Relaxed structures from a DFT study of these cases:
- a C dangling bond (backed by three Si) with added F near the interface of SiO2 on the polar faces of 4H-SiC (model 3)
- a C dangling bond (backed by three Si) near the interface of SiO2 on the polar faces of 4H-SiC (model 3)

They can include metastable forms and reference structures, such as a clean host or a free molecule. Learned potentials proposed many of the starting structures, and made any amorphous part.

A periodic cell (C91FH7O62Si119), relaxed in HSE06:
280
Lattice="11.0972 0 0 -0.4268 11.089 0 -0.2774 0.1456 26.3739" pbc="T T T"
C 4.114 4.494 0.604
C 3.261 7.493 0.595
C 8.022 0.795 0.674
C 5 1.531 0.745
C 10.118 3.017 0.74
C 7.127 3.768 0.676
C 5.498 9.653 0.68
C 0.025 0.056 0.759
C 1.939 2.184 0.757
C 1.143 5.224 0.753
C 9.284 5.974 0.802
C 6.299 6.712 0.771
C 0.32 8.175 0.803
C 8.499 8.984 0.822
C 2.395 10.412 0.843
Si 9.762 1.268 1.283
Si 6.746 2.038 1.321
Si 3.679 2.774 1.272
Si 0.712 3.502 1.349
Si 8.838 4.248 1.327
Si 5.838 4.982 1.306
Si 2.856 5.745 1.264
Si 4.999 7.945 1.305
Si 4.168 10.863 1.308
Si -0.117 6.459 1.377
Si 8.016 7.209 1.357
Si 2.015 8.66 1.385
Si 10.216 9.449 1.417
Si 7.164 10.189 1.371
Si 1.611 0.546 1.631
C 9.718 1.279 3.206
C 6.713 2.024 3.206
C 3.708 2.766 3.185
C 0.736 3.502 3.239
C 8.843 4.239 3.221
C 5.848 4.981 3.197
C 2.875 5.733 3.179
C 8.005 7.219 3.239
C 4.998 7.945 3.202
C 7.155 10.166 3.244
C 4.156 10.89 3.213
C -0.108 6.462 3.259
C 2.029 8.668 3.269
C 10.166 9.428 3.292
C 1.603 0.545 3.421
Si 8.43 2.512 3.841
Si 5.426 3.261 3.826
Si 2.444 4.009 3.839
Si 7.565 5.478 3.841
Si 4.574 6.218 3.833
Si 6.292 0.299 3.853
Si 3.33 1.05 3.896
Si 0.299 1.796 3.912
Si 10.553 4.739 3.866
Si 1.601 6.946 3.875
Si 9.715 7.699 3.885
Si 6.712 8.435 3.852
Si 3.731 9.167 3.87
Si 8.869 10.655 3.877
Si 0.756 9.887 3.952
C 6.293 0.296 5.743
C 8.428 2.514 5.737
C 5.434 3.258 5.722
C 2.453 4.004 5.738
C 7.569 5.477 5.735
C 4.578 6.218 5.729
C 6.712 8.43 5.744
C 3.321 1.047 5.777
C 0.312 1.79 5.79
C 10.563 4.742 5.757
C 1.604 6.952 5.766
C 9.712 7.697 5.773
C 3.731 9.174 5.761
C 0.753 9.903 5.823
C 8.86 10.649 5.767
Si 5.857 4.986 6.35
Si 1.602 0.555 6.408
Si 9.705 1.286 6.385
Si 6.715 2.024 6.351
Si 3.733 2.777 6.372
Si 0.749 3.517 6.388
Si 8.855 4.245 6.358
Si 2.88 5.724 6.378
Si -0.103 6.467 6.39
Si 8 7.202 6.368
Si 5.006 7.937 6.373
Si 2.033 8.67 6.413
Si 10.135 9.417 6.415
Si 7.149 10.15 6.372
Si 4.164 10.895 6.386
C 6.714 2.02 8.231
C 8.866 4.25 8.237
C 5.856 4.987 8.234
C 8.008 7.204 8.25
C 1.599 0.556 8.299
C 9.71 1.281 8.258
C 3.727 2.774 8.251
C 0.756 3.515 8.275
C 2.877 5.726 8.266
C -0.096 6.477 8.278
C 5.004 7.934 8.259
C 2.029 8.676 8.3
C 10.139 9.421 8.303
C 7.151 10.141 8.257
C 4.157 10.893 8.265
Si 7.15 3.755 8.832
Si 10.983 0.059 8.931
Si 8.002 0.783 8.86
Si 4.997 1.538 8.87
Si 2.035 2.285 8.919
Si 10.14 3.005 8.873
Si 4.146 4.491 8.887
Si 1.175 5.241 8.913
Si 9.294 5.981 8.879
Si 6.302 6.714 8.866
Si 3.301 7.44 8.923
Si 0.324 8.198 8.946
Si 8.437 8.916 8.92
Si 5.439 9.658 8.884
Si 2.452 10.404 8.918
C 7.997 0.771 10.729
C 10.143 2.994 10.749
C 7.156 3.757 10.693
C 6.312 6.717 10.74
C 10.977 0.068 10.838
C 4.987 1.537 10.751
C 2.04 2.292 10.825
C 4.139 4.492 10.777
C 1.171 5.245 10.809
C 9.314 5.986 10.761
C 3.293 7.435 10.83
C 8.45 8.906 10.83
C 5.437 9.652 10.766
C 2.45 10.409 10.809
C 0.331 8.213 10.863
Si 6.716 2.023 11.274
Si 8.875 4.249 11.302
Si 5.869 4.988 11.297
Si 1.601 0.563 11.435
Si 9.66 1.296 11.423
Si 0.733 3.519 11.407
Si 8.018 7.16 11.431
Si 5.018 7.92 11.385
Si 7.149 10.14 11.381
Si 4.167 10.894 11.388
Si 3.756 2.782 11.466
Si 2.866 5.705 11.473
Si -0.091 6.482 11.46
Si 2.045 8.7 11.49
Si 10.144 9.441 11.512
C 6.711 2.002 13.081
C 8.904 4.261 13.122
C 5.852 4.993 13.11
C 1.602 0.598 13.315
C 9.605 1.308 13.346
C 0.704 3.527 13.285
C 5.025 7.886 13.256
C 7.137 10.114 13.253
C 4.189 10.89 13.27
C 3.792 2.789 13.442
C 2.861 5.683 13.43
C -0.065 6.496 13.378
C 8.024 7.111 13.354
C 2.079 8.73 13.424
C 10.152 9.468 13.469
Si 6.324 0.34 13.765
Si 0.234 1.804 13.833
Si 8.277 2.662 13.845
Si 6.738 8.356 13.831
Si 3.357 1.031 13.911
Si 5.646 3.308 13.875
Si 10.509 4.769 13.882
Si 7.532 5.269 13.866
Si 4.63 6.144 13.855
Si 2.384 3.92 14.032
Si 1.648 7.005 14.031
Si 9.71 7.691 14.005
Si 3.855 9.167 13.956
Si 8.775 10.667 13.987
Si 0.805 10.002 14.061
C 7.159 3.736 15.087
O 6.458 0.565 15.379
O 0.086 1.876 15.443
O 3.419 0.85 15.532
O 10.203 4.841 15.511
O 4.856 5.939 15.463
H 9.691 7.662 15.487
O 6.708 8.253 15.455
O 4.233 9.146 15.584
O 8.46 10.676 15.62
O 2.045 3.64 15.661
O 1.771 7.206 15.667
O 1.012 10.255 15.704
H 7.162 3.73 16.172
Si 7.116 11.101 16.441
Si 1.009 2.656 16.507
Si 5.554 8.744 16.477
Si 2.394 0.177 16.586
Si 10.514 4.893 17.096
Si 4.714 6.047 17.059
Si 1.867 6.763 17.22
O 1.699 1.456 17.323
O 6.303 9.949 17.26
O 7.927 1.188 17.458
O 0.002 3.439 17.499
O 0.594 5.878 17.488
O 3.18 5.881 17.474
O 5.217 7.532 17.489
O 5.513 4.862 17.786
O 2.718 10.543 17.805
O 9.333 5.503 18.025
O 1.832 7.853 18.413
Si 7.622 1.661 18.95
O 7.054 3.171 18.979
Si 5.745 4.096 19.187
Si 9.637 6.276 19.446
O 10.522 7.651 19.427
Si 2.595 10.534 19.419
O 4.491 3.166 19.611
O 6.551 0.681 19.678
Si 0.923 8.222 19.716
O 9.013 1.6 19.776
O 1.174 9.83 19.832
O 3.849 9.617 19.905
O 8.19 6.692 20.009
O 3.082 0.94 20.055
O 6.013 5.207 20.325
O 10.424 5.178 20.356
O 5.884 7.853 20.526
Si 3.867 2.182 20.747
Si 6.79 6.543 20.789
Si 4.788 8.935 21.032
O 1.372 7.628 21.165
Si 6.297 0.601 21.288
Si 9.071 1.68 21.383
O 5.044 1.542 21.656
O 2.95 3.066 21.731
O 5.6 10.159 21.732
O 9.451 3.173 21.816
Si 10.38 4.486 21.814
O 10.128 0.642 22.013
O 7.618 1.239 21.97
O 3.816 8.149 22.044
O 2.806 5.714 22.1
Si 2.477 7.29 22.299
O 0.723 4.139 22.425
O 7.135 6.352 22.363
Si 2.322 4.258 22.613
O 9.671 5.545 22.784
O 8.732 9.646 23.287
Si 8.282 5.982 23.43
Si 9.502 11.061 23.462
O 2.02 7.619 23.856
O -0.125 11.026 24.129
O 2.735 4.179 24.191
O 8.682 7.276 24.291
Si 8.059 8.73 24.438
O 9.052 0.851 24.486
O 7.818 4.9 24.51
O 5.322 4.218 24.592
O 6.457 8.579 24.562
O 6.042 11.051 24.646
O 7.151 2.434 24.663
O 3.971 9.114 24.695
O 4.053 6.412 24.777
Si 3.928 4.823 25.102
Si 3.162 7.744 25.054
Si 7.602 0.998 25.188
Si 6.773 3.884 25.189
Si 5.399 9.668 25.197
Si 0.815 0.397 25.578
F 4.634 1.675 25.694
O 1.348 1.969 25.735
O 8.546 9.41 25.813
O 1.728 10.547 25.813
H 9.877 3.186 26.017
H 0.807 5.359 26.03
H 9.037 6.138 26.087
H 6.042 6.86 26.051
H 0.043 8.334 26.081

A periodic cell (C91FH7O62Si119, charge -1, net moment 1 μB), relaxed in HSE06:
280
Lattice="11.0972 0 0 -0.4268 11.089 0 -0.2774 0.1456 26.3739" pbc="T T T"
C 4.133 4.503 0.631
C 3.256 7.491 0.605
C 0.01 0.053 0.737
C 8.02 0.786 0.677
C 10.129 3.016 0.748
C 7.138 3.763 0.688
C 5.483 9.652 0.694
C 5.008 1.545 0.77
C 1.148 5.231 0.759
C 9.286 5.973 0.811
C 6.302 6.71 0.79
C 0.313 8.18 0.794
C 8.486 8.975 0.819
C 2.38 10.436 0.793
C 2.015 2.263 0.949
Si 9.775 1.261 1.265
Si 6.756 2.032 1.331
Si 3.704 2.795 1.331
Si 0.735 3.496 1.334
Si 8.855 4.241 1.329
Si 5.851 4.981 1.321
Si 2.859 5.745 1.274
Si 4.994 7.943 1.313
Si 4.147 10.875 1.299
Si -0.111 6.465 1.373
Si 8.018 7.208 1.367
Si 2.007 8.685 1.357
Si 10.211 9.464 1.398
Si 7.159 10.185 1.373
Si 1.605 0.584 1.54
C 9.723 1.281 3.206
C 6.726 2.026 3.22
C 3.749 2.784 3.241
C 8.851 4.243 3.23
C 5.862 4.984 3.215
C 2.882 5.737 3.191
C 5.001 7.946 3.213
C 7.156 10.167 3.25
C 4.157 10.895 3.212
C 0.735 3.518 3.253
C -0.103 6.469 3.262
C 8.011 7.221 3.251
C 2.031 8.68 3.255
C 10.164 9.431 3.286
C 1.606 0.552 3.377
Si 8.444 2.512 3.842
Si 2.45 4.01 3.845
Si 7.576 5.48 3.847
Si 4.58 6.218 3.838
Si 6.293 0.302 3.852
Si 3.325 1.056 3.884
Si 0.313 1.799 3.893
Si 5.449 3.266 3.853
Si 10.562 4.744 3.869
Si 1.606 6.956 3.866
Si 9.723 7.707 3.881
Si 6.716 8.438 3.854
Si 3.731 9.175 3.862
Si 0.76 9.907 3.926
Si 8.875 10.661 3.87
C 6.298 0.298 5.749
C 8.439 2.516 5.746
C 5.452 3.262 5.748
C 7.578 5.48 5.746
C 4.587 6.219 5.739
C 3.325 1.048 5.778
C 0.321 1.791 5.786
C 2.461 4.009 5.75
C 10.57 4.748 5.767
C 1.611 6.958 5.766
C 9.719 7.701 5.777
C 6.719 8.432 5.751
C 3.737 9.177 5.762
C 0.759 9.908 5.813
C 8.866 10.652 5.769
Si 1.609 0.557 6.4
Si 9.716 1.288 6.381
Si 6.728 2.024 6.358
Si 3.742 2.777 6.37
Si 0.756 3.517 6.385
Si 8.865 4.248 6.361
Si 5.869 4.99 6.359
Si 2.886 5.727 6.378
Si -0.095 6.471 6.389
Si 8.009 7.205 6.369
Si 5.012 7.94 6.372
Si 2.037 8.676 6.405
Si 10.144 9.421 6.407
Si 7.155 10.153 6.37
Si 4.168 10.898 6.382
C 6.725 2.018 8.242
C 8.874 4.249 8.245
C 5.865 4.989 8.246
C 1.607 0.556 8.301
C 9.72 1.281 8.261
C 3.736 2.774 8.256
C 0.763 3.515 8.279
C 2.885 5.728 8.272
C -0.087 6.479 8.283
C 8.016 7.205 8.256
C 5.011 7.936 8.265
C 2.037 8.678 8.301
C 10.148 9.422 8.304
C 7.159 10.142 8.262
C 4.165 10.893 8.269
Si 7.159 3.754 8.836
Si 10.993 0.059 8.93
Si 8.013 0.782 8.863
Si 5.006 1.537 8.873
Si 2.043 2.284 8.918
Si 10.15 3.003 8.874
Si 4.154 4.491 8.889
Si 1.183 5.241 8.912
Si 9.303 5.981 8.88
Si 6.311 6.715 8.869
Si 3.308 7.441 8.922
Si 0.332 8.199 8.945
Si 8.447 8.917 8.919
Si 5.447 9.659 8.885
Si 2.46 10.404 8.917
C 8.008 0.768 10.736
C 7.165 3.754 10.7
C 6.322 6.716 10.746
C -0.11 0.066 10.843
C 4.997 1.534 10.758
C 2.049 2.289 10.829
C 10.152 2.991 10.754
C 4.147 4.489 10.783
C 1.18 5.242 10.814
C 9.323 5.984 10.765
C 3.302 7.434 10.834
C 8.46 8.905 10.835
C 5.446 9.65 10.772
C 2.46 10.407 10.814
C 0.341 8.211 10.867
Si 6.726 2.02 11.278
Si 8.885 4.247 11.304
Si 5.878 4.986 11.299
Si 1.611 0.56 11.437
Si 9.67 1.293 11.425
Si 0.742 3.517 11.409
Si 8.028 7.158 11.432
Si 5.027 7.918 11.388
Si 7.159 10.138 11.385
Si 4.177 10.891 11.393
Si 3.765 2.779 11.468
Si 2.875 5.703 11.475
Si -0.082 6.479 11.462
Si 2.054 8.698 11.493
Si 10.154 9.439 11.513
C 6.721 1.997 13.087
C 8.914 4.257 13.125
C 5.862 4.989 13.114
C 1.613 0.593 13.32
C 0.713 3.522 13.29
C 5.035 7.88 13.262
C 7.147 10.11 13.26
C 4.2 10.885 13.279
C 9.615 1.304 13.351
C 3.802 2.783 13.45
C 2.87 5.678 13.435
C -0.055 6.491 13.382
C 8.035 7.107 13.356
C 2.089 8.725 13.43
C 10.162 9.464 13.473
Si 6.335 0.335 13.775
Si 0.245 1.798 13.835
Si 8.287 2.659 13.849
Si 6.748 8.35 13.835
Si 3.367 1.025 13.919
Si 5.657 3.304 13.879
Si 10.518 4.764 13.885
Si 7.543 5.265 13.868
Si 4.64 6.137 13.859
Si 2.394 3.914 14.037
Si 1.658 6.999 14.036
Si 9.721 7.686 14.008
Si 3.866 9.161 13.963
Si 8.785 10.662 13.993
Si 0.814 9.998 14.065
C 7.17 3.733 15.091
O 6.476 0.563 15.39
O 0.098 1.864 15.446
O 3.427 0.837 15.542
O 10.21 4.832 15.514
O 4.868 5.924 15.468
H 9.701 7.657 15.489
O 6.721 8.24 15.458
O 4.247 9.133 15.592
O 8.471 10.668 15.627
O 2.053 3.631 15.667
O 1.781 7.197 15.673
O 1.018 10.248 15.71
H 7.173 3.726 16.176
Si 1.017 2.645 16.512
Si 5.569 8.727 16.483
Si 7.13 11.093 16.456
Si 2.402 0.165 16.597
Si 10.519 4.879 17.1
Si 4.73 6.024 17.066
Si 1.877 6.747 17.226
O 1.708 1.448 17.329
O 6.315 9.934 17.264
O 7.95 1.164 17.485
O 0.001 3.421 17.499
O 0.61 5.851 17.486
O 3.195 5.869 17.478
O 5.24 7.509 17.492
O 5.518 4.826 17.785
O 2.715 10.525 17.817
O 9.34 5.491 18.026
O 1.833 7.832 18.418
Si 7.647 1.632 18.985
O 7.069 3.143 18.994
Si 5.752 4.06 19.192
O 10.531 7.609 19.445
Si 2.599 10.505 19.435
Si 9.636 6.24 19.466
O 4.5 3.128 19.613
O 6.565 0.652 19.695
Si 0.932 8.185 19.734
O 9.033 1.559 19.815
O 1.179 9.796 19.846
O 3.852 9.582 19.908
O 8.186 6.665 20.014
O 3.088 0.91 20.068
O 6.008 5.183 20.316
O 10.402 5.12 20.359
O 5.883 7.825 20.535
Si 3.872 2.155 20.765
Si 6.786 6.513 20.799
Si 4.788 8.908 21.047
O 1.39 7.579 21.168
Si 6.308 0.576 21.307
Si 9.105 1.613 21.432
O 5.054 1.519 21.665
O 2.959 3.043 21.74
O 5.596 10.135 21.738
Si 10.389 4.447 21.834
O 9.504 3.106 21.85
O 10.121 0.528 22.047
O 7.623 1.218 21.986
O 2.842 5.679 22.113
O 3.816 8.126 22.057
Si 2.489 7.246 22.317
O 0.745 4.159 22.421
O 7.122 6.299 22.367
Si 2.337 4.228 22.644
O 9.66 5.524 22.77
O 8.493 9.572 23.214
Si 8.274 5.938 23.438
Si 9.427 10.883 23.468
O 2.015 7.574 23.862
O 2.76 4.166 24.213
O -0.306 10.492 24.205
O 8.625 7.236 24.308
Si 7.95 8.673 24.436
O 9.013 0.758 24.454
O 7.843 4.837 24.504
O 5.34 4.225 24.609
O 6.354 8.511 24.588
O 7.14 2.397 24.674
O 3.91 9.123 24.713
O 6.009 11.021 24.656
O 4.055 6.405 24.797
O 0.805 1.879 25.027
Si 3.941 4.813 25.13
Si 3.147 7.727 25.07
Si 7.594 0.955 25.188
Si 6.783 3.851 25.204
Si 5.349 9.653 25.215
Si 0.697 0.37 25.415
F 4.634 1.717 25.722
O 8.459 9.378 25.792
O 1.708 10.648 25.781
H 9.934 3.156 26.025
H 0.82 5.36 26.035
H 9.036 6.14 26.096
H 6.04 6.853 26.071
H 0.025 8.35 26.071

A periodic cell (C91FH7O62Si119, charge -2), relaxed in HSE06:
280
Lattice="11.0972 0 0 -0.4268 11.089 0 -0.2774 0.1456 26.3739" pbc="T T T"
C 4.12 4.496 0.644
C 3.25 7.487 0.61
C 0.013 0.036 0.727
C 7.996 0.785 0.687
C 10.131 3.011 0.746
C 7.128 3.763 0.699
C 5.482 9.643 0.689
C 4.99 1.552 0.781
C 2.007 2.266 0.834
C 1.14 5.227 0.771
C 9.279 5.973 0.818
C 6.293 6.706 0.791
C 0.304 8.173 0.807
C 8.462 8.972 0.84
C 2.381 10.438 0.789
Si 9.762 1.251 1.238
Si 6.739 2.032 1.335
Si 3.638 2.776 1.326
Si 0.771 3.46 1.316
Si 8.852 4.235 1.327
Si 5.836 4.975 1.322
Si 2.851 5.739 1.276
Si 4.99 7.943 1.309
Si 4.149 10.874 1.287
Si -0.116 6.457 1.381
Si 8.006 7.207 1.368
Si 2.001 8.686 1.352
Si 10.195 9.454 1.404
Si 7.143 10.186 1.385
Si 1.618 0.646 1.482
C 9.719 1.276 3.196
C 6.718 2.028 3.229
C 8.846 4.241 3.233
C 5.855 4.984 3.222
C 2.874 5.736 3.198
C 4.994 7.945 3.216
C 4.151 10.895 3.21
C 3.747 2.785 3.252
C 0.725 3.521 3.256
C -0.111 6.467 3.272
C 8.003 7.218 3.258
C 2.025 8.68 3.254
C 10.155 9.429 3.293
C 7.143 10.169 3.265
C 1.601 0.55 3.351
Si 8.441 2.507 3.834
Si 2.441 4.002 3.841
Si 7.569 5.477 3.845
Si 4.573 6.216 3.837
Si 6.283 0.304 3.853
Si 3.313 1.059 3.87
Si 0.314 1.796 3.874
Si 5.437 3.264 3.853
Si 10.559 4.738 3.867
Si 1.6 6.955 3.863
Si 9.716 7.704 3.881
Si 6.708 8.437 3.854
Si 3.725 9.177 3.856
Si 0.756 9.917 3.91
Si 8.866 10.661 3.866
C 8.435 2.513 5.746
C 4.581 6.218 5.744
C 6.29 0.299 5.755
C 3.318 1.045 5.776
C 0.316 1.788 5.782
C 5.449 3.262 5.756
C 2.454 4.008 5.755
C 10.562 4.747 5.773
C 7.573 5.478 5.751
C 1.605 6.958 5.769
C 9.713 7.7 5.781
C 6.712 8.43 5.756
C 3.731 9.176 5.763
C 0.753 9.907 5.809
C 8.86 10.651 5.771
Si 1.603 0.556 6.392
Si 9.714 1.286 6.375
Si 6.724 2.025 6.356
Si 3.736 2.775 6.364
Si 0.75 3.514 6.378
Si 8.86 4.245 6.358
Si 5.863 4.988 6.358
Si 2.879 5.725 6.375
Si -0.102 6.469 6.386
Si 8.003 7.203 6.367
Si 5.005 7.939 6.37
Si 2.03 8.677 6.4
Si 10.14 9.421 6.402
Si 7.149 10.152 6.367
Si 4.16 10.898 6.379
C 6.721 2.016 8.246
C 8.869 4.247 8.249
C 1.603 0.553 8.301
C 9.716 1.279 8.263
C 3.731 2.771 8.258
C 0.758 3.512 8.28
C 5.861 4.988 8.251
C 2.88 5.726 8.275
C -0.091 6.477 8.286
C 8.012 7.203 8.259
C 5.006 7.935 8.268
C 2.032 8.677 8.302
C 10.144 9.421 8.305
C 7.155 10.14 8.265
C 4.16 10.891 8.271
Si 7.155 3.752 8.837
Si 10.989 0.058 8.927
Si 8.009 0.78 8.861
Si 5.001 1.535 8.871
Si 2.038 2.281 8.915
Si 10.145 3.001 8.873
Si 4.149 4.488 8.887
Si 1.178 5.238 8.911
Si 9.299 5.979 8.879
Si 6.306 6.714 8.868
Si 3.303 7.44 8.921
Si 0.328 8.197 8.943
Si 8.443 8.916 8.917
Si 5.442 9.658 8.884
Si 2.455 10.403 8.915
C 8.004 0.765 10.738
C 7.162 3.751 10.703
C 6.318 6.714 10.749
C -0.113 0.063 10.844
C 4.994 1.532 10.76
C 2.045 2.286 10.831
C 10.149 2.989 10.757
C 4.144 4.487 10.785
C 1.176 5.24 10.816
C 9.32 5.981 10.768
C 3.298 7.431 10.837
C 8.457 8.903 10.837
C 5.443 9.647 10.774
C 2.457 10.404 10.817
C 0.338 8.209 10.87
Si 6.722 2.017 11.278
Si 8.882 4.244 11.305
Si 5.874 4.983 11.299
Si 1.608 0.557 11.436
Si 9.667 1.29 11.425
Si 0.739 3.514 11.409
Si 8.025 7.156 11.431
Si 5.024 7.916 11.389
Si 7.155 10.136 11.386
Si 4.174 10.889 11.394
Si 3.761 2.776 11.468
Si 2.872 5.7 11.475
Si -0.085 6.477 11.463
Si 2.051 8.695 11.494
Si 10.151 9.437 11.513
C 6.719 1.994 13.089
C 8.912 4.254 13.128
C 5.86 4.985 13.114
C 1.611 0.589 13.322
C 0.71 3.519 13.292
C 5.033 7.876 13.265
C 7.144 10.107 13.263
C 4.199 10.882 13.283
C 9.612 1.301 13.353
C 2.869 5.674 13.439
C -0.057 6.488 13.386
C 8.033 7.104 13.357
C 2.088 8.722 13.434
C 3.799 2.78 13.452
C 10.16 9.461 13.477
Si 6.334 0.333 13.781
Si 0.242 1.794 13.836
Si 8.285 2.656 13.85
Si 6.747 8.347 13.836
Si 3.365 1.021 13.921
Si 5.655 3.301 13.88
Si 10.516 4.761 13.89
Si 7.54 5.262 13.869
Si 4.639 6.133 13.863
Si 2.391 3.91 14.039
Si 1.657 6.995 14.041
Si 9.718 7.683 14.009
Si 3.865 9.157 13.966
Si 8.782 10.66 13.997
Si 0.813 9.994 14.068
C 7.168 3.73 15.093
O 6.479 0.565 15.396
O 0.096 1.856 15.446
O 3.425 0.834 15.543
O 10.21 4.83 15.521
O 4.873 5.916 15.47
H 9.697 7.654 15.491
O 6.723 8.237 15.459
O 4.249 9.127 15.595
O 8.469 10.669 15.631
O 2.049 3.623 15.669
O 1.784 7.189 15.677
O 1.019 10.244 15.712
H 7.171 3.722 16.177
Si 1.013 2.637 16.514
Si 5.572 8.722 16.487
Si 7.131 11.096 16.467
Si 2.404 0.16 16.602
Si 10.522 4.873 17.109
Si 4.744 6.012 17.072
Si 1.886 6.738 17.232
O 1.707 1.442 17.33
O 6.315 9.93 17.265
O 7.954 1.158 17.501
O -0.007 3.408 17.499
O 0.63 5.826 17.486
O 3.207 5.863 17.48
O 5.25 7.5 17.491
O 5.534 4.814 17.786
O 2.721 10.522 17.817
O 9.351 5.49 18.037
O 1.836 7.824 18.418
Si 7.673 1.619 19.015
O 7.097 3.136 19.005
Si 5.777 4.05 19.2
O 10.541 7.601 19.441
Si 2.611 10.5 19.44
Si 9.636 6.239 19.484
O 4.522 3.12 19.613
O 6.572 0.649 19.708
Si 0.938 8.182 19.74
O 9.058 1.52 19.831
O 1.189 9.792 19.841
O 3.858 9.569 19.902
O 8.183 6.68 20.003
O 3.109 0.906 20.067
O 6.021 5.185 20.312
O 10.383 5.123 20.389
O 5.879 7.823 20.53
Si 3.892 2.15 20.771
Si 6.792 6.518 20.805
Si 4.793 8.906 21.054
O 1.398 7.571 21.166
Si 6.332 0.574 21.329
Si 9.156 1.547 21.463
O 5.072 1.521 21.675
O 2.966 3.046 21.728
O 5.587 10.135 21.743
O 9.52 3.07 21.846
Si 10.371 4.424 21.86
O 10.181 0.48 22.045
O 7.645 1.215 21.99
O 2.848 5.676 22.114
O 3.815 8.124 22.056
Si 2.491 7.243 22.324
O 0.746 4.161 22.423
O 7.129 6.302 22.364
Si 2.338 4.226 22.639
O 9.641 5.486 22.811
O 8.504 9.743 23.221
Si 8.271 5.989 23.465
Si 9.667 11.003 23.612
O 2.016 7.568 23.864
O 0.27 1.072 24.23
O 2.744 4.139 24.211
O 8.642 7.316 24.269
Si 7.994 8.786 24.38
O 8.979 0.755 24.502
O 7.8 4.913 24.548
O 6.376 8.555 24.517
O -0.485 9.882 24.467
O 5.321 4.213 24.615
O 7.144 2.422 24.681
O 3.916 9.101 24.719
O 5.934 11.068 24.669
O 4.034 6.381 24.8
Si 3.922 4.79 25.145
Si 3.147 7.715 25.076
Si 7.571 0.957 25.184
Si 6.771 3.867 25.212
Si 5.364 9.649 25.193
Si 0.18 11.092 25.377
F 4.618 1.747 25.733
O 8.35 9.42 25.828
O 1.74 10.667 25.761
H 9.901 3.168 26.021
H 0.814 5.367 26.047
H 9.03 6.153 26.103
H 6.041 6.857 26.07
H -0.014 8.332 26.083
